Relaxed point defects in NaSbO3 (R-3)

Each is one defect in a periodic cell, named by the atoms that it adds and removes. Nearby atoms may have rearranged, and its site needn't be the most stable one. Unless it was free, the lattice is the bulk crystal's, which may come from another functional.

One Sb vacancy (Na12O36Sb11, charge -5), loosely relaxed in r2SCAN:
59
Lattice="-2.6562 -7.6677 5.3026 -7.9685 1.5335 5.3026 -7.9685 -1.5335 -5.3026" pbc="T T T"
O -9.914 -1.202 -3.921
O -8.998 -6.036 -1.656
O -11.742 -1.33 -1.508
O -8.657 -3.327 -1.228
O -6.092 -1.225 -1.24
Na -5.333 -3.081 -0.446
Na -10.641 -3.016 -0.438
Na -7.956 -1.56 -0.057
Na -10.624 -6.21 0.442
Na -2.587 -1.479 0.43
Na -13.371 -1.471 0.462
O -9.352 -7.659 1.377
O -15.295 -1.775 1.378
O -12.615 -6.122 1.522
O -4.363 -4.355 1.541
O -12.225 -3.26 1.537
O -12.264 0.197 1.493
O -7.013 0.218 1.545
O -7.149 -6.116 1.613
O -15.01 -4.438 1.553
O -9.655 -4.383 1.567
O -6.915 -3.22 1.559
O -9.971 -1.604 1.55
O -4.643 -1.572 1.562
Sb -13.343 -4.626 2.547
Sb -2.634 -4.599 2.538
Sb -10.638 0.004 2.536
Sb -5.293 0.05 2.549
Sb -7.937 -4.622 2.555
Sb -8.084 -7.745 2.749
Sb -10.627 -3.081 2.744
Sb -15.943 -2.894 2.732
Sb -13.124 -7.735 2.765
Sb -5.312 -3.036 2.75
O -6.211 -7.857 3.672
O -13.95 -6.089 3.731
O -3.33 -6.092 3.72
O -9.017 0.163 3.742
O -8.549 -6.026 3.8
O -11.673 -4.393 3.783
O -6.358 -4.327 3.821
O -14.214 -3.327 3.766
O -8.93 -3.296 3.768
O -3.637 -3.325 3.779
O -11.237 -1.496 3.782
O -5.954 -1.463 3.763
O -11.791 -7.78 4.066
Na -10.579 -6.18 4.831
Na -15.919 -6.106 4.885
Na -5.378 -6.137 4.932
Na -7.95 -1.531 4.935
Na -13.244 -4.642 5.669
Na -8.007 -4.579 5.726
O -12.213 -6.339 6.817
O -10.056 -4.674 6.776
O -9.65 -1.748 6.777
O -7.035 -6.21 6.9
Sb -10.64 -6.151 8.032
O -8.99 -6.369 9.082

One Sb vacancy (Na12O36Sb11, charge -4, atomic moments summing to 0.8 μB), relaxed in r2SCAN:
59
Lattice="-2.6562 -7.6677 5.3026 -7.9685 1.5335 5.3026 -7.9685 -1.5335 -5.3026" pbc="T T T"
O -9.891 -1.207 -3.908
O -9 -6.03 -1.634
O -11.735 -1.326 -1.511
O -8.659 -3.288 -1.261
O -6.119 -1.231 -1.268
Na -5.331 -3.079 -0.448
Na -10.648 -3.016 -0.435
Na -7.957 -1.556 -0.018
Na -2.588 -1.499 0.427
Na -10.636 -6.203 0.452
Na -13.364 -1.465 0.462
O -9.368 -7.682 1.394
O -15.312 -1.765 1.391
O -12.635 -6.129 1.527
O -15.004 -4.395 1.543
O -4.359 -4.359 1.54
O -12.23 -3.256 1.536
O -9.974 -1.601 1.543
O -12.267 0.21 1.503
O -6.998 0.227 1.533
O -7.195 -6.137 1.602
O -9.657 -4.382 1.564
O -6.913 -3.231 1.552
O -4.644 -1.574 1.559
Sb -2.639 -4.604 2.544
Sb -10.632 0.003 2.538
Sb -5.293 0.039 2.55
Sb -13.334 -4.612 2.552
Sb -7.943 -4.615 2.558
Sb -10.626 -3.076 2.743
Sb -5.311 -3.043 2.747
Sb -13.16 -7.712 2.774
Sb -8.06 -7.733 2.758
Sb -15.96 -2.928 2.751
O -6.213 -7.863 3.688
O -13.954 -6.08 3.738
O -3.319 -6.097 3.729
O -9.012 0.169 3.742
O -8.549 -6.032 3.799
O -11.68 -4.39 3.78
O -6.36 -4.339 3.813
O -14.229 -3.323 3.767
O -8.934 -3.299 3.769
O -3.638 -3.329 3.78
O -11.236 -1.493 3.781
O -5.95 -1.466 3.763
O -11.77 -7.794 4.023
Na -10.578 -6.175 4.829
Na -15.924 -6.118 4.888
Na -5.358 -6.13 4.912
Na -7.959 -1.534 4.914
Na -13.255 -4.638 5.686
Na -7.993 -4.58 5.728
O -12.21 -6.342 6.814
O -10.042 -4.669 6.783
O -9.638 -1.749 6.792
O -6.984 -6.24 6.882
Sb -10.633 -6.15 8.028
O -8.975 -6.369 9.074

One interstitial Sb atom (Na12O36Sb13, charge +5), loosely relaxed in r2SCAN:
61
Lattice="-2.6562 -7.6677 5.3026 -7.9685 1.5335 5.3026 -7.9685 -1.5335 -5.3026" pbc="T T T"
O -9.717 -1.357 -3.849
Sb -8.021 -1.542 -2.83
O -8.599 -3.064 -1.753
O -6.472 -1.369 -1.592
O -9.095 -5.924 -1.512
O -11.857 -1.337 -1.238
Na -10.489 -3.248 -0.545
Na -5.414 -3.126 -0.435
Na -10.697 -6.153 0.4
Sb -13.366 -1.581 0.352
Na -7.871 -1.572 0.468
Na -2.814 -1.658 0.585
O -9.642 -7.916 1.431
O -12.777 -6.174 1.369
O -15.034 -4.395 1.439
O -9.694 -4.315 1.426
O -12.427 -3.054 1.378
O -15.095 -1.608 1.379
O -12.477 -0.062 1.401
O -7.407 -6.267 1.5
O -4.368 -4.385 1.565
O -6.933 -3.302 1.594
O -10.028 -1.537 1.555
O -4.811 -1.639 1.745
O -7.107 0.195 1.784
Sb -8.037 -4.651 2.53
Sb -13.386 -4.639 2.463
Sb -13.297 -7.657 2.556
Sb -2.699 -4.649 2.579
Sb -8.124 -7.679 2.705
Sb -15.992 -3.185 2.7
Sb -10.624 -3.086 2.679
Sb -5.399 -0.054 2.669
Sb -5.358 -3.208 2.842
Sb -10.659 -0.088 2.765
O -11.748 -4.442 3.51
O -6.482 -8.029 3.708
O -11.702 -7.946 3.692
O -13.936 -6.16 3.693
O -8.697 -6.122 3.725
O -14.307 -3.378 3.701
O -9.032 -3.41 3.75
O -6.477 -4.469 3.822
O -3.681 -3.376 3.823
O -11.322 -1.608 3.807
O -3.323 -6.096 3.866
O -9.119 0.204 3.964
O -5.936 -1.413 4.138
O -6.294 1.155 4.1
Na -5.405 -6.233 4.756
Na -16.006 -5.991 4.83
Na -10.616 -5.993 4.853
Na -8.182 -1.701 4.868
Na -13.193 -7.59 5.312
Na -8.036 -4.688 5.716
Na -13.352 -4.507 5.767
O -9.595 -1.807 6.8
O -7.002 -6.47 6.908
O -10.032 -4.76 6.946
O -12.367 -6.388 6.977
Sb -10.749 -6.15 8.195

One interstitial Sb atom (Na12O36Sb13, charge +3), loosely relaxed in r2SCAN:
61
Lattice="-2.6562 -7.6677 5.3026 -7.9685 1.5335 5.3026 -7.9685 -1.5335 -5.3026" pbc="T T T"
O -9.632 -1.327 -3.878
Sb -8.015 -1.527 -2.747
O -8.624 -3.038 -1.616
O -11.689 -1.363 -1.608
O -9.129 -5.933 -1.496
O -6.448 -1.362 -1.524
Na -10.568 -3.237 -0.507
Na -5.392 -3.108 -0.39
Na -10.7 -6.201 0.42
Sb -13.412 -1.635 0.502
Na -7.946 -1.609 0.481
Na -2.777 -1.593 0.567
O -12.756 -6.171 1.431
O -9.57 -7.961 1.484
O -7.386 -6.267 1.534
O -15.022 -4.363 1.512
O -9.733 -4.368 1.498
O -4.397 -4.354 1.538
O -6.974 -3.324 1.543
O -12.389 -3.206 1.541
O -15.232 -1.629 1.522
O -10.092 -1.581 1.582
O -4.816 -1.634 1.569
O -12.354 0.083 1.61
O -7.1 0.217 1.572
Sb -13.343 -7.719 2.526
Sb -8.032 -4.659 2.538
Sb -5.39 -0.03 2.519
Sb -13.387 -4.679 2.572
Sb -2.734 -4.627 2.559
Sb -8.04 -7.698 2.773
Sb -16.012 -3.149 2.77
Sb -10.666 -3.125 2.758
Sb -5.392 -3.125 2.787
Sb -10.652 -0.068 2.788
O -11.708 -7.909 3.694
O -13.99 -6.214 3.706
O -11.763 -4.473 3.691
O -6.402 -7.995 3.847
O -8.674 -6.126 3.751
O -3.33 -6.112 3.792
O -6.464 -4.437 3.787
O -14.332 -3.395 3.792
O -9.02 -3.406 3.769
O -3.715 -3.362 3.794
O -11.285 -1.598 3.87
O -5.984 -1.479 3.865
O -9.038 0.192 3.891
Na -5.376 -6.164 4.753
Na -16.061 -6.05 4.844
Na -10.597 -6.09 4.873
Na -8.167 -1.676 4.868
Na -13.27 -7.655 5.299
Na -8.031 -4.63 5.708
Na -13.331 -4.532 5.792
O -6.996 -6.428 6.722
O -10.08 -4.687 6.843
O -9.604 -1.764 6.842
O -12.357 -6.409 6.933
Sb -10.693 -6.148 8.081
O -8.965 -6.416 9.099

One interstitial Sb atom (Na12O36Sb13, charge +4, atomic moments summing to 0.9 μB), loosely relaxed in r2SCAN:
61
Lattice="-2.6562 -7.6677 5.3026 -7.9685 1.5335 5.3026 -7.9685 -1.5335 -5.3026" pbc="T T T"
O -9.666 -1.342 -3.867
Sb -8.019 -1.522 -2.781
O -8.608 -3.047 -1.683
O -6.454 -1.368 -1.556
O -9.12 -5.929 -1.501
O -11.713 -1.332 -1.513
Na -10.53 -3.241 -0.52
Na -5.4 -3.121 -0.394
Na -10.7 -6.187 0.412
Sb -13.414 -1.615 0.442
Na -7.905 -1.588 0.476
Na -2.8 -1.617 0.573
O -12.768 -6.174 1.403
O -15.18 -1.619 1.45
O -9.593 -7.945 1.454
O -7.389 -6.264 1.522
O -15.035 -4.375 1.475
O -9.719 -4.351 1.468
O -12.418 -3.139 1.47
O -12.404 0.016 1.524
O -4.393 -4.361 1.56
O -6.963 -3.301 1.582
O -10.064 -1.571 1.565
O -4.829 -1.635 1.646
O -7.094 0.216 1.671
Sb -13.33 -7.699 2.541
Sb -13.396 -4.668 2.523
Sb -8.036 -4.656 2.539
Sb -2.725 -4.636 2.572
Sb -5.377 -0.026 2.579
Sb -8.074 -7.692 2.739
Sb -16.006 -3.167 2.739
Sb -10.65 -3.112 2.723
Sb -5.38 -3.152 2.828
Sb -10.653 -0.084 2.77
O -11.764 -4.457 3.61
O -11.695 -7.91 3.685
O -13.972 -6.191 3.697
O -8.681 -6.129 3.74
O -6.434 -8.015 3.778
O -3.334 -6.107 3.828
O -6.474 -4.444 3.813
O -14.327 -3.391 3.752
O -9.032 -3.415 3.766
O -3.699 -3.364 3.812
O -11.299 -1.605 3.842
O -9.071 0.187 3.92
O -5.932 -1.437 4.003
Na -5.398 -6.192 4.756
Na -16.029 -6.012 4.843
Na -10.604 -6.066 4.87
Na -8.185 -1.693 4.87
Na -13.233 -7.635 5.297
Na -8.041 -4.657 5.71
Na -13.328 -4.524 5.782
O -6.998 -6.442 6.772
O -9.605 -1.78 6.826
O -12.358 -6.407 6.95
O -10.062 -4.72 6.896
Sb -10.718 -6.152 8.141
O -8.956 -6.463 9.242

O in place of one Na atom (Na11O37Sb12, charge +1, atomic moments summing to 1.7 μB), loosely relaxed in r2SCAN:
60
Lattice="-2.6562 -7.6677 5.3026 -7.9685 1.5335 5.3026 -7.9685 -1.5335 -5.3026" pbc="T T T"
O -9.673 -1.29 -3.772
Sb -7.963 -1.532 -2.738
O -9.007 -5.936 -1.567
O -8.596 -3.034 -1.589
O -6.329 -1.338 -1.602
O -11.62 -1.291 -1.444
Na -5.451 -3.039 -0.412
Na -10.448 -2.993 -0.346
Na -2.645 -1.555 0.402
Na -10.635 -6.082 0.45
Na -13.266 -1.568 0.505
O -7.64 -1.145 0.82
O -7.078 -0.098 1.212
O -9.583 -7.869 1.487
O -12.699 -6.175 1.483
O -7.356 -6.154 1.521
O -14.953 -4.334 1.494
O -12.208 -3.279 1.525
O -15.325 -1.563 1.476
O -4.653 -1.632 1.549
O -12.309 0.28 1.47
O -4.329 -4.403 1.563
O -9.658 -4.348 1.561
O -6.875 -3.302 1.564
O -10.023 -1.584 1.56
Sb -13.282 -4.589 2.537
Sb -10.684 -0.03 2.546
Sb -7.99 -4.6 2.582
Sb -2.633 -4.549 2.56
Sb -13.236 -7.638 2.731
Sb -7.983 -7.647 2.699
Sb -15.925 -3.048 2.699
Sb -5.127 -0.102 2.65
Sb -10.637 -3.075 2.773
Sb -5.303 -3.135 2.778
O -11.573 -7.869 3.726
O -6.288 -7.909 3.73
O -13.923 -6.085 3.741
O -14.262 -3.318 3.743
O -8.596 -6.096 3.787
O -11.706 -4.404 3.778
O -6.386 -4.409 3.818
O -8.955 -3.32 3.804
O -3.599 -3.268 3.77
O -11.291 -1.488 3.788
O -5.922 -1.505 3.781
O -9.051 0.193 3.783
O -3.315 -5.996 3.866
Na -15.96 -6.152 4.838
Na -10.681 -6.122 4.813
Na -5.385 -6.15 4.912
Na -7.961 -1.542 4.872
Na -13.309 -4.588 5.699
Na -7.983 -4.589 5.756
O -12.222 -6.356 6.836
O -9.556 -1.764 6.775
O -6.943 -6.398 6.851
O -10.042 -4.709 6.89
Sb -10.808 -6.022 8.161
O -9.032 -6.507 8.818

O in place of one Na atom (Na11O37Sb12, charge +3), loosely relaxed in r2SCAN:
60
Lattice="-2.6562 -7.6677 5.3026 -7.9685 1.5335 5.3026 -7.9685 -1.5335 -5.3026" pbc="T T T"
O -9.707 -1.234 -3.785
Sb -8.067 -1.547 -2.746
O -9.012 -5.937 -1.556
O -8.653 -3.031 -1.587
O -6.369 -1.402 -1.419
O -11.607 -1.213 -1.398
Na -5.213 -3.206 -0.419
Na -10.469 -2.96 -0.306
O -6.91 -1.069 0.203
Na -2.63 -1.506 0.416
Na -10.632 -6.086 0.465
Na -13.272 -1.561 0.551
O -7.661 -1.932 0.677
O -12.691 -6.121 1.504
O -7.368 -6.119 1.549
O -14.951 -4.3 1.501
O -12.212 -3.239 1.55
O -6.888 -3.198 1.453
O -4.656 -1.556 1.548
O -15.313 -1.53 1.526
O -9.546 -7.909 1.638
O -9.672 -4.334 1.567
O -4.358 -4.317 1.576
O -10.016 -1.578 1.579
O -12.336 0.27 1.561
Sb -8.056 -4.607 2.612
Sb -13.291 -4.54 2.556
Sb -2.633 -4.503 2.567
Sb -10.657 -0.034 2.576
Sb -15.929 -3.051 2.722
Sb -5.071 -0.03 2.681
Sb -13.227 -7.568 2.752
Sb -7.933 -7.611 2.754
Sb -10.651 -3.044 2.789
Sb -5.237 -3.033 2.809
O -11.562 -7.86 3.738
O -6.397 -4.335 3.68
O -6.27 -7.879 3.766
O -8.591 -6.102 3.848
O -13.903 -6.036 3.776
O -11.715 -4.352 3.808
O -14.279 -3.287 3.773
O -8.949 -3.308 3.809
O -3.572 -3.206 3.794
O -11.238 -1.462 3.834
O -5.921 -1.447 3.778
O -9.067 0.255 3.825
O -3.349 -5.928 3.886
Na -15.929 -6.121 4.842
Na -10.729 -6.089 4.837
Na -5.414 -6.055 4.936
Na -7.98 -1.511 4.889
Na -13.3 -4.598 5.72
Na -8.054 -4.529 5.826
O -12.199 -6.398 6.812
O -9.553 -1.73 6.786
O -6.928 -6.325 6.869
O -10.121 -4.656 6.884
Sb -10.87 -5.954 8.18
O -9.084 -6.502 8.705

O in place of one Na atom (Na11O37Sb12, charge -3), loosely relaxed in r2SCAN:
60
Lattice="-2.6562 -7.6677 5.3026 -7.9685 1.5335 5.3026 -7.9685 -1.5335 -5.3026" pbc="T T T"
O -9.646 -1.144 -3.848
Sb -7.998 -1.489 -2.585
O -9.253 -3.172 -2.12
O -5.893 -1.705 -2.131
O -9.025 -5.965 -1.619
O -11.52 -1.214 -1.508
O -7.938 -1.566 -0.668
Na -6.036 -2.717 -0.226
Na -9.981 -2.571 -0.213
Na -10.734 -6.097 0.566
Na -2.572 -1.57 0.612
Na -13.337 -1.332 0.715
O -12.902 -5.98 1.333
O -15.018 -4.263 1.403
O -15.448 -1.523 1.436
O -9.549 -7.839 1.475
O -7.331 -6.087 1.49
O -12.241 -3.137 1.598
O -4.429 -4.514 1.659
O -9.702 -4.347 1.651
O -6.947 -3.252 1.746
O -4.629 -1.659 1.676
O -9.919 -1.6 1.734
O -6.897 0.107 1.792
Sb -13.39 -4.459 2.521
Sb -7.891 -7.694 2.573
Sb -13.289 -7.514 2.597
Sb -2.683 -4.71 2.579
Sb -16.103 -3.037 2.555
Sb -10.553 0.007 2.638
Sb -8.016 -4.627 2.661
Sb -5.19 -0.063 2.731
Sb -5.308 -3.146 2.875
Sb -10.675 -3.045 2.88
O -11.543 -7.302 3.31
O -14.047 -5.976 3.648
O -6.228 -7.841 3.702
O -14.444 -3.197 3.679
O -8.57 -6.219 3.763
O -11.834 -4.332 3.816
O -3.628 -3.454 3.844
O -3.229 -6.167 3.866
O -6.42 -4.453 3.908
O -9.006 -3.409 3.921
O -11.246 -1.43 3.885
O -8.996 0.189 3.92
O -5.8 -1.54 3.953
Na -15.965 -6.04 4.837
Na -7.919 -1.584 4.815
Na -5.282 -6.174 4.863
Na -10.477 -7.021 5.152
Na -13.189 -4.768 5.717
Na -8 -4.614 5.784
O -14.656 -7.224 6.626
O -9.665 -2.024 6.619
O -6.982 -6.382 6.837
O -12.062 -6.406 6.928
O -9.934 -4.776 6.947
Sb -10.521 -6.222 8.196
O -8.84 -6.427 9.25

O in place of one Na atom (Na11O37Sb12, charge +2, atomic moments summing to 0.8 μB), loosely relaxed in r2SCAN:
60
Lattice="-2.6562 -7.6677 5.3026 -7.9685 1.5335 5.3026 -7.9685 -1.5335 -5.3026" pbc="T T T"
O -9.66 -1.274 -3.755
Sb -7.949 -1.518 -2.726
O -8.987 -5.928 -1.582
O -8.577 -3.028 -1.582
O -6.325 -1.32 -1.575
O -11.602 -1.265 -1.419
Na -10.458 -3.013 -0.384
Na -5.411 -3.021 -0.445
Na -10.622 -6.076 0.444
Na -2.624 -1.527 0.426
Na -13.259 -1.564 0.531
O -8.015 -1.623 1.144
O -7.417 -0.564 1.127
O -9.572 -7.853 1.493
O -12.678 -6.152 1.488
O -7.339 -6.147 1.536
O -4.314 -4.37 1.549
O -14.932 -4.311 1.476
O -9.633 -4.321 1.547
O -12.175 -3.264 1.524
O -6.851 -3.312 1.52
O -4.684 -1.604 1.511
O -15.313 -1.542 1.483
O -10.031 -1.542 1.504
O -12.3 0.293 1.474
Sb -13.28 -4.57 2.533
Sb -2.608 -4.526 2.544
Sb -7.984 -4.609 2.589
Sb -10.696 0.019 2.56
Sb -13.211 -7.614 2.742
Sb -7.991 -7.643 2.712
Sb -15.898 -3.036 2.697
Sb -5.072 -0.088 2.661
Sb -10.631 -3.094 2.779
Sb -5.268 -3.115 2.775
O -11.559 -7.862 3.744
O -6.289 -7.88 3.745
O -13.91 -6.064 3.74
O -14.238 -3.299 3.743
O -11.266 -1.482 3.74
O -8.595 -6.079 3.796
O -11.691 -4.405 3.781
O -6.369 -4.389 3.781
O -8.927 -3.278 3.774
O -3.569 -3.234 3.751
O -5.898 -1.499 3.768
O -9.064 0.218 3.776
O -3.313 -5.957 3.872
Na -15.938 -6.131 4.839
Na -10.679 -6.131 4.831
Na -5.374 -6.113 4.935
Na -7.945 -1.514 4.882
Na -13.3 -4.57 5.686
Na -7.984 -4.567 5.77
O -12.203 -6.361 6.817
O -9.534 -1.743 6.765
O -6.918 -6.379 6.855
O -10.052 -4.691 6.878
Sb -10.827 -5.976 8.167
O -9.062 -6.545 8.731

O in place of one Sb atom (Na12O37Sb11, charge +1), loosely relaxed in r2SCAN:
60
Lattice="-2.6562 -7.6677 5.3026 -7.9685 1.5335 5.3026 -7.9685 -1.5335 -5.3026" pbc="T T T"
O -9.54 -1.676 -3.597
O -8.398 -2.04 -2.912
O -8.75 -3.015 -1.717
O -9.069 -5.907 -1.517
O -11.715 -1.313 -1.431
O -6.321 -1.405 -1.342
Na -5.338 -3.158 -0.41
Na -10.72 -3.054 -0.391
Na -7.981 -1.434 0.216
Na -10.63 -6.067 0.431
Na -2.709 -1.659 0.366
Na -13.279 -1.443 0.455
O -7.569 -6.071 1.279
O -8.748 -6.998 1.419
O -14.95 -4.281 1.404
O -4.394 -4.407 1.535
O -6.954 -3.28 1.522
O -12.251 -3.23 1.505
O -9.993 -1.578 1.539
O -15.569 -1.482 1.52
O -6.895 0.285 1.504
O -12.632 -6.211 1.557
O -9.709 -4.313 1.562
O -4.651 -1.618 1.551
O -12.302 0.277 1.646
Sb -13.283 -4.586 2.5
Sb -8.033 -4.55 2.592
Sb -2.718 -4.643 2.563
Sb -10.565 0.016 2.558
Sb -5.253 -0.029 2.574
Sb -15.992 -3.169 2.675
Sb -5.34 -3.075 2.732
Sb -10.669 -3.027 2.759
Sb -13.232 -7.624 2.939
Sb -7.95 -7.851 3.076
O -14.026 -5.981 3.715
O -14.318 -3.267 3.668
O -6.138 -7.858 3.824
O -8.438 -6.082 3.825
O -3.239 -6.127 3.807
O -6.399 -4.394 3.757
O -11.754 -4.34 3.777
O -9.016 -3.351 3.831
O -3.664 -3.356 3.777
O -5.944 -1.499 3.77
O -11.247 -1.448 3.79
O -8.959 0.167 3.752
O -11.694 -7.788 3.941
Na -15.937 -6.153 4.758
Na -10.578 -6.083 4.841
Na -7.992 -1.606 4.779
Na -5.284 -6.032 4.888
Na -13.273 -4.678 5.675
Na -7.916 -4.693 5.778
O -12.183 -6.321 6.84
O -9.971 -4.648 6.85
O -9.609 -1.811 6.797
O -6.696 -6.456 6.857
Sb -10.569 -6.157 8.038
O -8.906 -6.401 9.081

O in place of one Sb atom (Na12O37Sb11, charge +3, atomic moments summing to 1.7 μB), loosely relaxed in r2SCAN:
60
Lattice="-2.6562 -7.6677 5.3026 -7.9685 1.5335 5.3026 -7.9685 -1.5335 -5.3026" pbc="T T T"
O -9.585 -1.629 -3.53
O -8.378 -2.088 -2.851
O -8.74 -3.014 -1.73
O -9.068 -5.949 -1.521
O -11.711 -1.302 -1.479
O -6.503 -1.301 -1.292
Na -10.759 -3.076 -0.417
Na -5.407 -3.142 -0.416
Na -10.62 -6.069 0.368
Na -2.675 -1.686 0.4
Na -13.281 -1.484 0.435
Na -7.996 -1.478 0.394
O -7.521 -5.916 1.112
O -8.35 -6.984 1.253
O -14.934 -4.345 1.416
O -4.386 -4.408 1.522
O -12.243 -3.293 1.478
O -6.94 -3.251 1.533
O -10.052 -1.595 1.516
O -4.661 -1.621 1.525
O -6.938 0.263 1.479
O -12.579 -6.296 1.561
O -9.677 -4.345 1.575
O -15.619 -1.423 1.566
O -12.405 0.244 1.748
Sb -2.71 -4.669 2.54
Sb -13.264 -4.626 2.494
Sb -5.299 -0.054 2.543
Sb -8.015 -4.463 2.631
Sb -10.581 -0.018 2.574
Sb -15.983 -3.224 2.679
Sb -5.303 -3.085 2.729
Sb -10.689 -3.043 2.75
Sb -13.291 -7.69 2.813
Sb -7.932 -7.874 3.218
O -13.926 -6.063 3.727
O -8.473 -6.071 3.727
O -14.304 -3.308 3.664
O -8.979 0.135 3.743
O -3.246 -6.149 3.785
O -11.732 -4.389 3.755
O -6.394 -4.386 3.768
O -3.639 -3.378 3.763
O -9.039 -3.315 3.845
O -11.3 -1.466 3.776
O -5.908 -1.515 3.772
O -6.124 -7.88 3.88
O -11.757 -7.77 4.077
Na -15.934 -6.228 4.532
Na -7.96 -1.6 4.782
Na -10.509 -6.018 4.889
Na -5.257 -6.03 4.856
Na -13.177 -4.645 5.64
Na -7.938 -4.679 5.777
O -6.77 -6.462 6.788
O -12.237 -6.362 6.823
O -9.993 -4.685 6.828
O -9.575 -1.841 6.787
Sb -10.606 -6.184 8.025
O -8.943 -6.463 9.061

O in place of one Sb atom (Na12O37Sb11, charge -1, atomic moments summing to 1.7 μB), loosely relaxed in r2SCAN:
60
Lattice="-2.6562 -7.6677 5.3026 -7.9685 1.5335 5.3026 -7.9685 -1.5335 -5.3026" pbc="T T T"
O -9.82 -1.155 -3.898
O -7.621 -1.638 -3.276
Sb -8.025 -4.497 -2.404
O -9.013 -6.024 -1.554
O -11.722 -1.338 -1.55
O -8.655 -3.143 -1.316
O -6.186 -1.282 -1.277
Na -10.661 -3.079 -0.438
Na -5.273 -3.103 -0.404
Na -7.985 -1.532 0.111
Na -13.203 -1.523 0.366
Na -10.68 -6.269 0.475
Na -2.64 -1.493 0.456
O -9.502 -8.244 1.431
O -7.485 -6.317 1.504
O -12.741 -6.095 1.493
O -4.33 -4.382 1.524
O -14.99 -4.113 1.533
O -6.922 -3.352 1.506
O -12.232 -3.223 1.549
O -9.954 -1.617 1.54
O -4.687 -1.619 1.533
O -15.211 -1.383 1.51
O -7.01 0.228 1.515
O -9.707 -4.436 1.563
O -12.264 0.188 1.569
Sb -7.994 -4.669 2.534
Sb -5.323 -0.021 2.53
Sb -2.64 -4.6 2.557
Sb -13.325 -4.547 2.563
Sb -10.573 -0.03 2.562
Sb -13.294 -7.66 2.719
Sb -10.623 -3.085 2.749
Sb -5.334 -3.104 2.731
Sb -7.952 -7.781 2.851
O -13.984 -6.055 3.724
O -6.187 -7.896 3.753
O -8.596 -6.121 3.769
O -3.277 -6.102 3.754
O -6.386 -4.45 3.751
O -11.708 -4.388 3.779
O -8.937 -3.364 3.766
O -3.662 -3.357 3.78
O -14.252 -3.307 3.829
O -11.191 -1.499 3.802
O -5.965 -1.52 3.752
O -8.98 0.184 3.767
O -11.773 -7.733 3.914
Na -15.917 -6.194 4.853
Na -10.586 -6.1 4.876
Na -5.312 -6.115 4.865
Na -7.996 -1.562 4.866
Na -13.327 -4.643 5.739
Na -7.927 -4.526 5.756
O -12.21 -6.344 6.825
O -6.979 -6.313 6.822
O -9.99 -4.644 6.81
O -9.57 -1.676 6.878
Sb -10.609 -6.14 8.029
O -8.948 -6.409 9.067

O in place of one Sb atom (Na12O37Sb11, charge -3), loosely relaxed in r2SCAN:
60
Lattice="-2.6562 -7.6677 5.3026 -7.9685 1.5335 5.3026 -7.9685 -1.5335 -5.3026" pbc="T T T"
O -9.734 -1.414 -3.858
O -8.189 -1.66 -3.749
Sb -8.084 -4.482 -2.465
O -9.002 -6.066 -1.608
O -11.693 -1.322 -1.482
O -8.719 -3.243 -1.255
O -6.084 -1.314 -1.299
Na -5.311 -3.111 -0.393
Na -10.687 -3.044 -0.381
Na -7.934 -1.528 -0.047
Na -2.704 -1.612 0.346
Na -10.608 -6.174 0.469
Na -13.445 -1.466 0.508
O -15.727 -1.525 1.325
O -9.322 -7.624 1.417
O -12.674 -6.162 1.511
O -14.999 -4.159 1.48
O -12.233 -3.254 1.526
O -9.956 -1.631 1.545
O -12.252 0.193 1.498
O -6.922 0.221 1.525
O -9.65 -4.411 1.601
O -4.368 -4.392 1.574
O -6.915 -3.239 1.616
O -4.615 -1.621 1.613
O -7.13 -6.137 1.671
Sb -13.349 -4.579 2.528
Sb -10.612 -0.02 2.521
Sb -2.661 -4.653 2.569
Sb -7.935 -4.646 2.609
Sb -5.252 -0.004 2.576
Sb -8.036 -7.75 2.791
Sb -13.157 -7.691 2.824
Sb -10.616 -3.093 2.752
Sb -5.312 -3.076 2.802
O -6.171 -7.907 3.703
O -3.3 -6.155 3.747
O -14.042 -6.045 3.669
O -14.264 -3.268 3.734
O -8.976 0.13 3.726
O -11.73 -4.39 3.768
O -3.634 -3.383 3.823
O -8.958 -3.348 3.816
O -11.219 -1.514 3.783
O -5.916 -1.471 3.816
O -8.509 -6.063 3.864
O -6.365 -4.337 3.891
O -11.742 -7.72 4.004
Na -10.554 -6.118 4.835
Na -5.332 -6.168 4.874
Na -15.92 -6.127 4.934
Na -8.008 -1.588 4.862
Na -13.251 -4.665 5.704
Na -7.911 -4.599 5.794
O -12.17 -6.372 6.802
O -6.805 -6.393 6.84
O -10.001 -4.686 6.805
O -9.66 -1.768 6.841
Sb -10.599 -6.19 8.022
O -8.923 -6.38 9.067

O in place of one Sb atom (Na12O37Sb11, charge -5), loosely relaxed in r2SCAN:
60
Lattice="-2.6562 -7.6677 5.3026 -7.9685 1.5335 5.3026 -7.9685 -1.5335 -5.3026" pbc="T T T"
O -9.951 -1.194 -3.956
O -9.012 -6.033 -1.632
O -11.765 -1.344 -1.529
O -8.661 -3.298 -1.239
O -6.118 -1.024 -1.067
Na -5.519 -3.055 -0.637
Na -10.651 -3.008 -0.442
Na -8.013 -1.531 -0.001
Na -13.344 -1.455 0.366
Na -2.648 -1.489 0.419
Na -10.66 -6.214 0.473
O -15.619 -1.585 1.215
O -9.383 -7.652 1.429
O -12.672 -6.107 1.505
O -15.002 -4.277 1.544
O -4.359 -4.348 1.547
O -12.223 -3.301 1.543
O -6.921 -3.21 1.543
O -9.997 -1.597 1.546
O -12.284 0.235 1.494
O -7.163 -6.115 1.637
O -9.655 -4.369 1.559
O -4.657 -1.557 1.559
O -7.056 0.222 1.566
O -14.442 -1.629 2.227
Sb -10.663 0.012 2.533
Sb -5.32 0.062 2.53
Sb -13.35 -4.63 2.591
Sb -7.94 -4.599 2.551
Sb -2.642 -4.589 2.554
Sb -13.156 -7.745 2.743
Sb -10.642 -3.082 2.743
Sb -5.312 -3.019 2.732
Sb -8.102 -7.718 2.792
Sb -15.927 -2.905 2.778
O -6.22 -7.859 3.684
O -13.998 -6.137 3.694
O -3.354 -6.079 3.737
O -8.549 -5.968 3.813
O -11.67 -4.412 3.793
O -6.366 -4.29 3.818
O -8.946 -3.268 3.76
O -3.643 -3.303 3.777
O -11.288 -1.497 3.766
O -5.975 -1.452 3.753
O -9.044 0.161 3.751
O -14.289 -3.518 3.929
O -11.824 -7.788 4.047
Na -10.548 -6.245 4.83
Na -15.921 -6.072 4.936
Na -5.42 -6.121 4.917
Na -7.981 -1.557 4.875
Na -13.241 -4.632 5.71
Na -8.022 -4.523 5.737
O -12.225 -6.334 6.828
O -10.061 -4.664 6.801
O -9.627 -1.745 6.798
O -7.074 -6.198 6.877
Sb -10.664 -6.14 8.055
O -9.001 -6.357 9.089
